Relaxed structures from a DFT study of these cases:
- an O vacancy near the interface of amorphous HfO2 on amorphous In2O3
- an O vacancy with added 2 H near the interface of amorphous HfO2 on amorphous In2O3

They can include metastable forms and reference structures, such as a clean host or a free molecule. Learned potentials proposed many of the starting structures, and made any amorphous part.

A periodic cell (H2Hf40In52O157), relaxed in r2SCAN:
251
Lattice="11 0 0 0 11 0 0 0 26.2338" pbc="T T T"
Hf 7.715 8.132 0.217
O 5.838 9.476 0.22
Hf 5.546 5.515 0.308
O 9.523 7.151 0.254
O 10.982 4.566 0.368
O 3.859 6.481 0.498
O 1.038 0.846 0.556
In 1.786 5.693 0.596
In 9.829 0.234 0.67
O 7.723 0.85 0.732
O 2.697 3.687 0.974
O 2.779 9.698 1.093
In 5.713 0.357 1.376
In 0.73 2.915 1.404
In 4.309 8.316 1.418
O 3.763 1.291 1.577
O 6.444 7.197 1.585
O 8.655 9.342 1.642
O 9.857 2.015 1.912
In 10.721 8.34 1.887
In 7.896 2.944 2.053
O 5.578 4.614 2.068
O 1.512 7.265 2.051
In 2.097 0.17 2.448
O 6.098 2.023 2.623
In 4.19 3.087 2.676
O 0.967 4.763 2.866
O 8.225 4.842 2.93
O 0.17 10.202 3.014
O 5.558 10.165 3.173
O 1.312 1.97 3.284
In 7.458 9.275 3.31
In 6.426 5.995 3.432
O 4.269 7.487 3.385
In 10.109 5.375 3.583
O 10.048 7.496 3.736
In 2.359 6.468 3.759
In 10.226 1.52 3.959
O 8.208 2.157 4.129
O 3.498 4.54 4.125
O 7.115 7.649 4.446
O 2.629 10.604 4.491
In 6.308 1.017 4.59
O 4.324 2.033 4.636
In 1.596 3.62 4.614
In 4.199 9.081 4.815
O 10.437 3.505 4.865
O 7.883 10.544 4.889
In 0.729 9.607 5
O 2.209 8.091 5.222
O 6.38 5.055 5.4
O 1.319 5.62 5.527
In 8.223 3.672 5.6
In 8.889 7.596 5.589
O 10.663 0.509 5.704
O 9.188 5.571 5.652
In 4.765 3.742 5.811
In 3.174 0.895 6.135
O 5.054 10.697 6.123
O 6.65 2.433 6.273
O 1.816 2.618 6.441
O 10.309 8.922 6.481
O 4.557 7.936 6.637
In 8.931 10.586 6.668
In 10.789 4.923 6.841
In 2.607 6.785 6.931
In 5.959 6.371 7.14
O 4.106 5.222 7.206
O 7.523 7.941 7.153
In 0.278 1.66 7.527
O 4.18 2.351 7.474
O 9.67 3.218 7.561
O 1.837 10.958 7.63
In 5.644 9.412 7.835
In 6 1.465 7.98
O 1.462 5.062 8.149
O 7.366 10.815 8.114
O 10.075 0.17 8.417
O 1.539 7.751 8.436
In 2.907 3.659 8.48
O 9.775 6.052 8.475
In 0.383 9.444 8.543
O 7.171 5.226 8.636
In 8.135 7.304 9.085
O 5.914 7.78 9.135
O 4.664 10.982 9.054
O 1.454 2.213 9.368
In 8.973 4.059 9.419
In 2.645 0.411 9.621
In 0.562 6.264 9.57
O 9.589 8.829 9.677
O 6.454 2.387 9.779
In 8.613 10.934 9.989
O 4.003 4.33 10.091
In 6.031 4.446 10.212
O 1.347 10.006 10.444
O 9.34 1.996 10.614
O 10.661 4.612 10.578
In 5.473 0.887 10.938
O 6.663 10.16 10.968
In 0.371 2.714 11.155
O 7.825 7.398 11.227
O 3.554 7.509 11.204
In 5.66 8.098 11.174
O 3.497 1.193 11.426
O 7.86 4.411 11.363
O 0.568 7.099 11.469
In 3.557 5.503 11.776
O 5.635 5.896 11.793
In 9.686 8.271 11.772
In 1.995 8.668 11.893
O 1.948 4.204 12.002
O 9.059 10.339 12.015
In 8.336 2.686 12.426
O 6.625 1.44 12.611
In 0.117 5.416 12.755
In 7.515 5.984 12.837
O 0.872 1.447 12.855
H 5.494 2.602 13.045
O 10.258 3.582 13.039
In 2.891 2.387 13.078
O 4.811 3.316 13.239
O 5.893 8.763 13.196
In 7.206 10.411 13.164
O 0.209 8.981 13.277
O 9.43 6.786 13.374
In 10.388 10.891 13.485
O 3.196 9.017 13.58
H 3.758 5.578 13.944
O 9.169 1.531 14.045
O 7.297 3.735 14.343
O 1.654 3.706 14.473
O 3.622 1.034 14.64
O 0.728 6.318 14.631
O 6.212 6.291 14.609
O 8.863 9.397 14.624
Hf 0.106 2.535 14.692
Hf 4.731 8.2 14.765
In 2.279 10.415 14.798
Hf 5.426 4.326 14.978
O 6.89 0.346 15.149
Hf 10.463 7.981 15.076
O 0.487 0.443 15.239
Hf 2.31 5.398 15.516
Hf 7.962 2.196 15.65
O 9.707 3.561 15.74
O 1.25 8.747 15.671
O 6.389 8.574 15.864
O 3.667 3.888 15.992
O 3.425 7.078 16.051
O 3.958 9.706 16.071
Hf 4.952 0.64 16.19
O 9.124 6.466 16.19
O 5.933 2.584 16.288
Hf 8.099 10.03 16.48
O 9.151 0.799 16.603
Hf 7.163 6.856 16.565
O 0.898 2.36 16.705
O 5.802 5.304 16.82
O 10.053 9.256 16.882
Hf 9.395 4.7 17.323
O 1.713 5.005 17.345
Hf 2.342 8.444 17.311
Hf 0.105 0.678 17.452
O 6.282 10.743 17.509
O 3.672 1.135 17.633
O 8.076 3.174 17.553
Hf 2.597 3.046 17.68
O 7.866 8.33 17.814
O 1.57 10.311 17.836
Hf 6.31 3.926 18.121
O 0.726 7.428 18.073
O 7.709 5.588 18.316
O 4.444 3.383 18.577
O 10.627 4.437 18.798
Hf 9.992 8.583 18.841
O 8.536 10.34 18.809
O 10.092 1.545 19.045
O 1.523 1.579 19.006
O 3.227 8.98 19.122
Hf 6.605 9.652 19.127
O 5.857 7.798 19.33
Hf 2.955 0.077 19.381
Hf 1.23 5.797 19.368
O 3.17 6.249 19.511
O 2.153 3.847 19.606
O 9.079 7.194 19.923
O 4.978 10.64 19.945
Hf 0.258 2.889 20.137
O 6.147 4.448 20.137
O 10.568 9.901 20.227
Hf 7.168 6.397 20.26
Hf 8.955 0.579 20.426
Hf 4.117 3.602 20.546
Hf 4.044 7.64 20.487
O 7.215 1.779 20.57
O 0.516 7.412 20.586
O 3.697 1.646 20.782
O 7.227 10.215 21.041
O 0.327 4.887 21.166
O 1.981 10.686 21.208
O 9.599 2.461 21.344
O 8.468 5.099 21.285
O 5.492 6.662 21.505
Hf 5.656 0.73 21.56
Hf 0.881 9.058 21.733
Hf 7.475 3.459 21.839
Hf 9.93 6.498 21.842
O 1.119 2.434 21.974
O 3.224 4.7 21.951
O 7.816 7.56 21.997
O 2.797 8.018 22.02
O 5.395 2.805 22.161
O 9.348 0.093 22.364
O 10.031 8.499 22.618
O 4.269 10.898 22.729
Hf 2.497 1.034 22.817
Hf 8.064 9.536 22.882
Hf 1.345 4.415 23.01
O 6.474 4.773 23.164
O 0.681 6.442 23.165
Hf 10.244 1.753 23.298
Hf 6.502 6.793 23.397
O 6.799 0.296 23.486
O 8.228 2.746 23.515
Hf 4.457 4.382 23.612
O 6.163 8.819 23.61
O 0.832 0.564 23.809
O 3.002 2.807 23.79
O 1.175 9.011 23.811
O 9.239 6.258 23.879
O 10.77 3.634 23.976
O 4.586 6.418 23.979
Hf 2.635 7.288 24.013
O 2.524 5.207 24.475
Hf 5.038 10.28 24.545
Hf 10.479 7.86 24.685
O 8.578 8.981 24.779
O 3.149 0.429 24.857
O 3.526 8.905 24.901
O 9.379 1.088 25.024
Hf 7.448 1.75 25.12
In 9.396 4.727 25.309
O 6.926 6.522 25.404
O 4.983 3.882 25.498
Hf 1.78 10.098 25.548
O 5.491 1.127 25.557
O 1.27 7.325 25.583
In 3.539 2.247 25.869
O 7.848 3.566 26.161
O 10.876 9.491 26.211

A periodic cell (H2Hf40In52O157), relaxed in r2SCAN:
251
Lattice="11 0 0 0 11 0 0 0 26.2338" pbc="T T T"
O 9.522 7.137 0.247
Hf 7.71 8.127 0.221
O 5.841 9.472 0.211
Hf 5.536 5.521 0.306
O 10.984 4.563 0.368
O 3.849 6.486 0.492
O 1.035 0.845 0.553
In 1.781 5.694 0.624
In 9.827 0.227 0.681
O 7.724 0.835 0.733
O 2.697 3.686 0.97
O 2.783 9.708 1.087
In 5.713 0.353 1.376
In 0.729 2.91 1.398
In 4.304 8.318 1.424
O 3.768 1.294 1.577
O 6.428 7.197 1.577
O 8.658 9.328 1.644
O 9.851 2.015 1.917
In 10.727 8.338 1.888
In 7.895 2.959 2.059
O 5.581 4.612 2.063
O 1.53 7.284 2.055
In 2.099 0.174 2.446
O 6.107 2.018 2.623
In 4.197 3.088 2.678
O 0.979 4.777 2.857
O 8.236 4.879 2.867
O 0.173 10.203 3.002
O 5.55 10.157 3.166
O 1.312 1.976 3.276
In 7.458 9.291 3.314
In 6.437 5.996 3.428
O 4.273 7.487 3.388
In 10.11 5.365 3.575
O 10.078 7.489 3.737
In 2.362 6.477 3.766
In 10.221 1.539 3.966
O 8.208 2.205 4.145
O 3.508 4.545 4.125
O 7.138 7.65 4.431
O 2.632 10.615 4.488
In 6.317 1.038 4.6
O 4.334 2.042 4.64
In 1.609 3.624 4.607
In 4.2 9.091 4.808
O 10.457 3.518 4.86
O 7.898 10.576 4.874
In 0.733 9.615 4.99
O 2.213 8.103 5.223
O 6.389 5.059 5.398
O 1.34 5.625 5.529
O 9.194 5.569 5.64
In 8.912 7.595 5.575
O 10.671 0.516 5.698
In 8.229 3.675 5.658
In 4.77 3.751 5.819
In 3.18 0.903 6.137
O 5.06 10.706 6.121
O 6.647 2.436 6.296
O 1.822 2.621 6.433
O 10.324 8.928 6.471
O 4.565 7.945 6.619
In 8.939 10.582 6.665
In 10.804 4.93 6.832
In 2.622 6.796 6.932
In 5.97 6.386 7.135
O 7.545 7.956 7.129
O 4.121 5.231 7.216
In 0.292 1.667 7.526
O 4.181 2.356 7.483
O 9.669 3.223 7.546
O 1.855 10.972 7.642
In 5.648 9.423 7.826
In 5.996 1.466 8.003
O 1.473 5.062 8.146
O 7.374 10.818 8.11
O 10.087 0.18 8.405
O 9.798 6.06 8.446
O 1.562 7.76 8.442
In 2.923 3.672 8.496
In 0.409 9.459 8.538
O 7.191 5.212 8.616
In 8.165 7.309 9.049
O 5.919 7.759 9.08
O 4.68 10.985 9.077
O 1.463 2.228 9.372
In 8.967 4.045 9.414
In 2.668 0.438 9.636
In 0.575 6.265 9.561
O 9.612 8.84 9.638
O 6.481 2.378 9.795
In 8.623 10.938 9.975
O 4.013 4.304 10.118
In 6.038 4.444 10.193
O 1.368 10.027 10.452
O 9.365 1.996 10.61
O 10.632 4.632 10.569
In 5.513 0.883 10.987
O 6.656 10.096 10.954
In 5.654 8.088 11.116
In 0.384 2.745 11.157
O 7.864 7.406 11.175
O 3.56 7.47 11.223
O 3.536 1.249 11.429
O 7.858 4.391 11.363
O 0.557 7.126 11.448
O 5.68 5.957 11.711
In 9.71 8.272 11.734
In 3.619 5.448 11.85
In 2.017 8.655 11.868
O 1.882 4.277 11.992
O 9.105 10.318 11.98
In 8.323 2.659 12.429
O 6.745 1.303 12.595
In 0.093 5.421 12.719
In 7.524 6.003 12.775
O 0.915 1.476 12.858
O 10.246 3.577 13.042
In 2.959 2.44 13.073
O 5.912 8.693 13.19
In 7.258 10.333 13.155
O 4.442 3.914 13.283
O 0.238 8.986 13.302
O 9.43 6.801 13.351
In 10.449 10.909 13.415
O 3.215 9.091 13.538
O 9.212 1.496 14.055
H 3.587 6.363 14.067
O 7.295 3.599 14.305
O 1.633 3.733 14.484
O 3.643 1.072 14.632
O 6.28 6.174 14.578
O 0.687 6.308 14.614
Hf 4.697 8.144 14.649
O 8.819 9.36 14.598
Hf 0.098 2.522 14.675
In 2.289 10.413 14.813
Hf 5.464 4.227 14.934
Hf 10.466 7.975 15.051
O 6.891 0.312 15.16
O 0.497 0.409 15.239
Hf 2.247 5.371 15.477
Hf 7.959 2.143 15.645
O 9.703 3.524 15.746
O 1.344 8.628 15.686
O 6.327 8.494 15.836
O 3.652 3.951 16.023
O 3.939 9.674 16.036
Hf 4.938 0.593 16.18
O 9.14 6.437 16.176
O 5.917 2.555 16.29
O 3.553 6.994 16.445
Hf 7.166 6.824 16.514
Hf 8.084 10 16.452
O 9.153 0.757 16.614
O 0.906 2.356 16.688
O 5.731 5.339 16.827
O 10.053 9.21 16.831
H 4.153 6.457 16.997
Hf 9.396 4.683 17.313
O 1.634 5.023 17.307
Hf 2.263 8.487 17.438
Hf 0.095 0.704 17.451
O 8.054 3.166 17.535
O 6.271 10.701 17.492
O 3.646 1.122 17.614
Hf 2.596 3.066 17.667
O 7.851 8.313 17.787
O 1.525 10.32 17.882
Hf 6.291 3.928 18.099
O 0.675 7.448 18.134
O 7.693 5.577 18.288
O 4.438 3.354 18.584
O 10.606 4.428 18.814
Hf 9.925 8.59 18.815
O 8.527 10.323 18.802
O 10.086 1.542 19.047
O 1.521 1.604 19.008
Hf 6.59 9.649 19.125
O 3.228 9.029 19.197
O 5.84 7.802 19.343
Hf 2.962 0.118 19.413
Hf 1.195 5.795 19.388
O 3.137 6.308 19.439
O 2.155 3.876 19.59
O 9.084 7.171 19.907
O 4.999 10.697 19.927
Hf 0.255 2.888 20.147
O 6.142 4.439 20.117
Hf 7.166 6.384 20.245
O 10.542 9.873 20.227
Hf 8.956 0.565 20.431
Hf 4.035 7.622 20.51
O 7.223 1.771 20.576
Hf 4.12 3.594 20.552
O 0.531 7.377 20.646
O 3.671 1.651 20.806
O 7.229 10.209 21.038
O 0.321 4.872 21.178
O 1.957 10.695 21.217
O 9.601 2.448 21.347
O 8.46 5.093 21.277
O 5.492 6.635 21.501
Hf 5.67 0.727 21.574
Hf 0.868 9.054 21.738
Hf 7.479 3.45 21.839
O 3.224 4.709 21.936
Hf 9.921 6.491 21.853
O 1.117 2.432 21.982
O 7.813 7.556 21.978
O 2.795 8.005 22.038
O 5.398 2.8 22.151
O 9.35 0.083 22.366
O 10.024 8.491 22.625
O 4.266 10.886 22.722
Hf 2.497 1.031 22.824
Hf 8.062 9.527 22.883
Hf 1.339 4.407 23.023
O 6.475 4.761 23.163
O 0.65 6.418 23.202
Hf 10.242 1.746 23.307
Hf 6.523 6.778 23.398
O 6.797 0.285 23.48
O 8.225 2.727 23.509
Hf 4.455 4.388 23.612
O 6.161 8.806 23.601
O 0.832 0.56 23.82
O 3.003 2.81 23.785
O 1.17 9.001 23.815
O 9.199 6.253 23.873
O 10.76 3.629 23.982
O 4.599 6.418 23.985
Hf 2.637 7.284 24.032
O 2.536 5.204 24.467
Hf 5.04 10.271 24.544
Hf 10.477 7.85 24.691
O 8.57 8.97 24.779
O 3.153 0.429 24.853
O 3.523 8.906 24.902
O 9.38 1.079 25.028
Hf 7.451 1.746 25.129
In 9.39 4.74 25.323
O 6.929 6.512 25.407
O 4.986 3.881 25.493
Hf 1.775 10.103 25.547
O 5.494 1.121 25.553
O 1.269 7.317 25.593
In 3.547 2.248 25.869
O 7.853 3.554 26.158
O 10.873 9.485 26.208

A periodic cell (H2Hf40In52O157, charge +2), relaxed in r2SCAN:
251
Lattice="11 0 0 0 11 0 0 0 26.2338" pbc="T T T"
Hf 7.723 8.146 0.209
Hf 5.58 5.49 0.303
O 9.527 7.182 0.283
O 5.828 9.491 0.261
O 10.962 4.579 0.386
In 1.796 5.682 0.53
O 3.882 6.448 0.506
O 1.038 0.853 0.575
In 9.822 0.245 0.66
O 7.71 0.9 0.756
O 2.688 3.688 0.991
O 2.764 9.689 1.121
In 5.696 0.369 1.389
In 0.723 2.921 1.409
In 4.29 8.301 1.358
O 3.749 1.292 1.59
O 6.475 7.197 1.598
O 8.655 9.386 1.643
O 9.871 2.013 1.921
In 10.727 8.339 1.871
In 7.887 2.887 2.028
O 1.498 7.224 2.041
O 5.564 4.626 2.087
In 2.09 0.171 2.455
O 6.066 2.039 2.648
In 4.169 3.094 2.676
O 0.929 4.735 2.893
O 0.182 10.182 3.049
O 8.16 4.718 3.159
O 5.584 10.204 3.232
O 1.309 1.963 3.309
In 7.475 9.273 3.303
In 6.295 6.064 3.44
O 4.281 7.484 3.369
In 10.102 5.394 3.588
In 2.347 6.446 3.74
O 9.997 7.498 3.713
In 10.241 1.497 3.967
O 8.206 2.021 4.086
O 3.465 4.548 4.132
O 7.093 7.666 4.454
O 2.641 10.59 4.515
In 6.292 0.985 4.587
O 4.294 2.042 4.646
In 1.558 3.615 4.632
In 4.214 9.078 4.809
O 10.381 3.486 4.894
O 7.867 10.473 4.947
In 0.745 9.596 5.016
O 2.218 8.065 5.205
In 8.107 3.762 5.287
O 6.293 5.118 5.393
O 1.26 5.617 5.521
In 8.866 7.6 5.587
O 10.69 0.499 5.722
O 9.161 5.578 5.671
In 4.731 3.752 5.811
In 3.175 0.903 6.142
O 5.064 10.724 6.137
O 6.649 2.49 6.204
O 1.817 2.611 6.447
O 10.311 8.906 6.466
O 4.556 7.963 6.637
In 8.961 10.592 6.672
In 10.737 4.869 6.847
In 2.572 6.762 6.914
O 4.086 5.24 7.207
In 5.935 6.391 7.17
O 7.525 7.946 7.166
O 4.187 2.375 7.477
In 0.304 1.645 7.564
O 1.856 10.949 7.64
O 9.785 3.173 7.691
In 5.669 9.433 7.831
In 6.027 1.501 7.926
O 1.455 5.052 8.128
O 7.384 10.85 8.088
O 10.092 0.14 8.426
O 1.521 7.734 8.416
In 2.905 3.665 8.503
O 9.765 6.028 8.487
O 7.154 5.245 8.629
In 0.394 9.43 8.568
O 4.691 0.007 9.023
In 8.142 7.288 9.088
O 5.906 7.798 9.125
O 1.489 2.196 9.383
In 8.984 4.036 9.442
In 2.676 0.399 9.63
In 0.562 6.239 9.564
O 6.483 2.399 9.73
O 9.597 8.816 9.673
In 8.627 10.928 9.996
O 4.013 4.342 10.092
In 6.037 4.446 10.207
O 1.388 9.983 10.433
O 9.352 1.975 10.621
O 10.674 4.601 10.586
In 5.511 0.894 10.904
O 6.699 10.167 10.92
In 0.386 2.71 11.165
O 7.833 7.387 11.213
O 3.56 7.488 11.203
In 5.668 8.081 11.171
O 7.87 4.394 11.334
O 3.54 1.197 11.404
O 0.57 7.089 11.45
In 3.581 5.487 11.818
O 5.66 5.894 11.774
In 9.689 8.262 11.779
In 2.002 8.643 11.906
O 1.96 4.186 11.98
O 9.076 10.332 12.008
In 8.352 2.685 12.435
O 6.643 1.436 12.579
O 0.896 1.437 12.842
In 0.133 5.408 12.757
In 7.525 5.967 12.837
H 5.494 2.629 13.017
O 10.271 3.573 13.026
In 2.905 2.379 13.074
O 4.814 3.341 13.209
O 5.901 8.779 13.164
In 7.222 10.417 13.161
O 0.219 8.971 13.257
O 9.433 6.769 13.358
In 10.396 10.878 13.498
O 3.209 9.034 13.566
H 3.729 5.616 13.881
O 9.187 1.526 14.04
O 7.314 3.728 14.307
O 1.66 3.715 14.455
O 3.639 1.041 14.625
O 0.738 6.323 14.614
O 6.214 6.284 14.588
O 8.885 9.404 14.607
Hf 0.12 2.535 14.691
Hf 4.741 8.21 14.754
In 2.296 10.424 14.801
Hf 5.448 4.316 14.979
O 6.905 0.351 15.134
Hf 10.473 7.98 15.082
O 0.504 0.448 15.233
Hf 2.317 5.405 15.513
Hf 7.983 2.196 15.65
O 9.716 3.563 15.729
O 1.259 8.752 15.661
O 6.414 8.577 15.829
O 3.679 3.901 15.967
O 3.439 7.086 16.03
O 3.976 9.713 16.058
Hf 4.966 0.646 16.186
O 9.134 6.469 16.18
O 5.952 2.593 16.272
Hf 8.107 10.028 16.474
O 9.164 0.799 16.599
Hf 7.177 6.861 16.558
O 0.908 2.37 16.696
O 5.825 5.303 16.807
O 10.051 9.239 16.875
Hf 9.407 4.703 17.319
O 1.725 5.013 17.34
Hf 2.349 8.451 17.308
Hf 0.117 0.694 17.456
O 8.089 3.177 17.549
O 6.296 10.747 17.497
O 3.682 1.146 17.623
Hf 2.606 3.053 17.681
O 7.858 8.334 17.81
O 1.578 10.319 17.827
Hf 6.327 3.934 18.126
O 0.739 7.435 18.07
O 7.722 5.595 18.314
O 4.452 3.403 18.569
O 10.637 4.445 18.797
Hf 10.001 8.59 18.844
O 8.545 10.342 18.811
O 1.53 1.591 18.998
O 10.098 1.554 19.05
O 3.234 8.988 19.117
Hf 6.611 9.663 19.127
O 5.862 7.813 19.34
Hf 2.962 0.087 19.376
Hf 1.237 5.806 19.368
O 3.179 6.248 19.519
O 2.158 3.854 19.607
O 9.082 7.208 19.93
O 4.984 10.661 19.935
Hf 0.261 2.899 20.14
O 6.157 4.459 20.139
O 10.577 9.912 20.228
Hf 7.175 6.409 20.258
Hf 8.957 0.589 20.428
Hf 4.119 3.625 20.54
Hf 4.048 7.649 20.485
O 7.219 1.794 20.578
O 0.519 7.422 20.584
O 3.708 1.664 20.777
O 7.225 10.23 21.048
O 0.33 4.896 21.172
O 1.99 10.7 21.208
O 8.469 5.115 21.297
O 9.6 2.472 21.354
Hf 5.651 0.751 21.548
O 5.495 6.666 21.507
Hf 0.885 9.071 21.728
Hf 7.479 3.475 21.846
Hf 9.937 6.51 21.842
O 1.12 2.439 21.979
O 3.224 4.708 21.964
O 7.817 7.574 22.007
O 2.805 8.036 22.02
O 5.396 2.825 22.166
O 9.351 0.102 22.368
O 10.037 8.508 22.623
O 4.277 10.914 22.737
Hf 2.495 1.042 22.818
Hf 8.069 9.545 22.884
Hf 1.35 4.423 23.01
O 6.477 4.783 23.186
O 0.694 6.456 23.167
Hf 10.249 1.758 23.299
Hf 6.489 6.807 23.39
O 6.806 0.32 23.507
O 8.24 2.79 23.541
Hf 4.462 4.384 23.612
O 6.174 8.835 23.637
O 0.833 0.575 23.822
O 3.002 2.813 23.799
O 1.182 9.027 23.811
O 9.26 6.267 23.897
O 10.788 3.631 23.989
O 4.576 6.423 23.974
Hf 2.638 7.301 24.001
O 2.513 5.217 24.499
Hf 5.038 10.298 24.545
Hf 10.483 7.869 24.683
O 8.595 9.002 24.788
O 3.147 0.428 24.867
O 3.535 8.904 24.929
O 9.365 1.102 25.031
Hf 7.436 1.758 25.106
In 9.396 4.699 25.281
O 6.923 6.548 25.406
O 4.978 3.874 25.507
Hf 1.78 10.097 25.549
O 5.484 1.131 25.574
O 1.279 7.358 25.589
In 3.528 2.249 25.87
O 7.822 3.606 26.189
O 10.88 9.507 26.228

A periodic cell (H2Hf40In52O157, charge +2), relaxed in r2SCAN:
251
Lattice="11 0 0 0 11 0 0 0 26.2338" pbc="T T T"
Hf 7.726 8.144 0.212
Hf 5.59 5.491 0.303
O 9.532 7.185 0.286
O 5.828 9.49 0.265
O 10.959 4.585 0.394
In 1.8 5.682 0.534
O 3.887 6.442 0.505
O 1.042 0.861 0.57
In 9.823 0.246 0.663
O 7.713 0.902 0.758
O 2.692 3.69 0.991
O 2.763 9.702 1.116
In 4.277 8.301 1.342
In 5.7 0.37 1.39
In 0.727 2.924 1.402
O 3.757 1.298 1.592
O 6.484 7.188 1.592
O 8.661 9.389 1.645
O 9.873 2.017 1.921
In 10.74 8.345 1.867
In 7.89 2.893 2.029
O 1.518 7.239 2.034
O 5.576 4.625 2.088
In 2.094 0.181 2.45
O 6.073 2.04 2.649
In 4.178 3.1 2.678
O 0.945 4.751 2.889
O 0.188 10.192 3.044
O 8.169 4.723 3.158
O 5.591 10.218 3.242
O 1.317 1.975 3.303
In 7.482 9.289 3.304
In 6.306 6.068 3.438
O 4.29 7.494 3.357
In 10.11 5.396 3.578
In 2.357 6.458 3.737
O 10.024 7.501 3.71
In 10.251 1.51 3.964
O 8.214 2.032 4.093
O 3.48 4.558 4.134
O 7.115 7.671 4.44
O 2.652 10.606 4.511
In 6.303 1 4.591
In 1.571 3.627 4.627
O 4.31 2.055 4.652
In 4.22 9.091 4.793
O 10.395 3.499 4.888
In 0.757 9.611 5.009
O 7.87 10.481 4.958
O 2.229 8.08 5.198
In 8.123 3.771 5.297
O 6.307 5.125 5.395
O 1.283 5.63 5.521
In 8.889 7.612 5.573
O 10.7 0.513 5.716
O 9.176 5.589 5.666
In 4.741 3.764 5.819
In 3.184 0.917 6.141
O 5.073 10.741 6.138
O 6.664 2.499 6.219
O 1.834 2.62 6.437
O 10.325 8.924 6.461
O 4.574 7.966 6.611
In 8.973 10.607 6.675
In 10.755 4.897 6.845
In 2.594 6.777 6.91
O 7.547 7.954 7.146
O 4.109 5.252 7.222
In 5.958 6.399 7.171
O 4.2 2.384 7.49
In 0.314 1.675 7.553
O 1.863 10.969 7.636
O 9.79 3.2 7.682
In 5.677 9.441 7.799
In 6.038 1.508 7.935
O 1.478 5.056 8.123
O 7.392 10.853 8.108
O 10.104 0.176 8.415
O 1.538 7.748 8.406
In 2.938 3.69 8.529
O 9.799 6.064 8.477
In 0.41 9.448 8.547
O 7.175 5.236 8.637
O 4.678 10.992 9.021
In 8.173 7.318 9.067
O 5.93 7.814 9.086
O 1.497 2.223 9.38
In 8.992 4.076 9.43
In 2.664 0.425 9.628
In 0.606 6.239 9.568
O 9.615 8.865 9.644
O 6.491 2.353 9.773
In 8.652 10.946 9.997
O 4.025 4.317 10.139
In 6.045 4.424 10.213
O 1.384 10.007 10.428
O 10.659 4.622 10.576
O 9.375 1.976 10.653
In 5.47 0.852 10.884
O 6.684 10.166 10.98
In 5.627 8.077 11.12
In 0.426 2.762 11.168
O 3.55 7.471 11.165
O 7.884 7.453 11.173
O 7.878 4.391 11.345
O 3.54 1.242 11.41
O 0.585 7.121 11.432
O 5.716 5.961 11.676
In 9.75 8.284 11.746
In 3.666 5.468 11.925
In 2.031 8.652 11.878
O 1.921 4.285 11.956
O 9.089 10.338 12.005
In 8.442 2.724 12.462
O 6.692 1.337 12.573
O 0.942 1.489 12.849
In 0.187 5.447 12.772
In 7.551 6.052 12.757
O 10.3 3.619 13.048
In 2.964 2.478 13.078
O 4.558 3.818 13.228
O 5.897 8.621 13.154
O 0.245 9.001 13.249
In 7.269 10.204 13.189
H 6.224 1.786 13.293
O 9.479 6.793 13.329
O 3.229 9.146 13.518
In 10.45 10.912 13.456
H 3.623 6.283 13.858
O 9.241 1.514 14.046
O 7.263 3.409 14.241
O 1.67 3.776 14.457
O 3.724 1.095 14.59
O 6.407 6.065 14.557
O 8.854 9.353 14.582
Hf 0.15 2.57 14.69
O 0.751 6.34 14.657
Hf 4.619 8.174 14.724
In 2.311 10.492 14.782
Hf 5.506 4.189 14.943
O 6.909 0.298 15.088
Hf 10.492 7.973 15.075
O 0.526 0.479 15.234
Hf 2.356 5.44 15.544
Hf 8.021 2.118 15.703
O 9.691 3.528 15.737
O 1.275 8.793 15.65
O 6.34 8.476 15.77
O 3.686 3.925 15.988
O 3.943 9.725 16.033
Hf 4.966 0.615 16.199
O 9.144 6.43 16.177
O 3.442 7.112 16.157
O 5.968 2.528 16.319
Hf 7.16 6.802 16.507
Hf 8.097 9.958 16.456
O 9.182 0.711 16.613
O 0.92 2.404 16.697
O 5.812 5.266 16.789
O 10.022 9.145 16.846
Hf 9.404 4.693 17.327
O 1.72 5.028 17.346
Hf 2.326 8.478 17.325
Hf 0.138 0.729 17.463
O 6.311 10.707 17.468
O 3.657 1.13 17.603
O 8.095 3.152 17.571
Hf 2.624 3.078 17.678
O 7.806 8.307 17.777
O 1.536 10.33 17.87
Hf 6.324 3.918 18.122
O 0.74 7.441 18.081
O 7.713 5.576 18.309
O 4.46 3.362 18.587
O 10.64 4.447 18.804
Hf 9.998 8.581 18.844
O 8.552 10.301 18.815
O 1.533 1.61 19.002
O 10.097 1.553 19.049
O 3.236 9.004 19.133
Hf 6.612 9.65 19.123
Hf 2.959 0.099 19.39
Hf 1.237 5.809 19.373
O 5.857 7.819 19.373
O 3.179 6.248 19.532
O 2.164 3.866 19.61
O 9.077 7.2 19.918
O 4.998 10.695 19.906
Hf 0.263 2.904 20.145
O 6.153 4.454 20.138
O 10.569 9.905 20.24
Hf 7.169 6.399 20.25
Hf 8.965 0.572 20.428
Hf 4.046 7.647 20.495
O 7.229 1.788 20.581
Hf 4.121 3.625 20.55
O 0.513 7.42 20.59
O 3.696 1.664 20.797
O 7.224 10.226 21.047
O 0.329 4.894 21.178
O 1.983 10.703 21.213
O 8.467 5.112 21.297
O 9.606 2.462 21.355
Hf 5.656 0.751 21.544
O 5.49 6.648 21.514
Hf 0.88 9.071 21.732
Hf 7.482 3.47 21.846
Hf 9.933 6.508 21.844
O 1.122 2.442 21.985
O 3.223 4.707 21.973
O 7.817 7.57 22.002
O 2.801 8.037 22.029
O 5.4 2.821 22.165
O 9.351 0.099 22.371
O 10.034 8.504 22.627
O 4.282 10.903 22.731
Hf 2.503 1.044 22.818
Hf 8.068 9.541 22.885
Hf 1.35 4.424 23.016
O 6.48 4.776 23.193
O 0.692 6.454 23.172
Hf 10.254 1.755 23.299
Hf 6.492 6.801 23.386
O 6.809 0.316 23.509
O 8.245 2.787 23.541
Hf 4.464 4.385 23.618
O 6.175 8.83 23.637
O 0.84 0.573 23.825
O 3.006 2.814 23.804
O 1.179 9.025 23.815
O 9.258 6.264 23.897
O 10.79 3.627 23.998
O 4.579 6.422 23.982
Hf 2.639 7.3 24.006
O 2.513 5.217 24.506
Hf 5.042 10.297 24.543
Hf 10.484 7.867 24.684
O 8.596 9 24.789
O 3.156 0.43 24.862
O 3.534 8.904 24.934
O 9.368 1.101 25.032
Hf 7.439 1.756 25.106
In 9.397 4.697 25.282
O 6.93 6.548 25.402
O 4.982 3.872 25.511
Hf 1.778 10.106 25.541
O 5.489 1.129 25.575
O 1.278 7.355 25.592
In 3.533 2.249 25.872
O 7.824 3.606 26.189
O 10.883 9.511 26.229
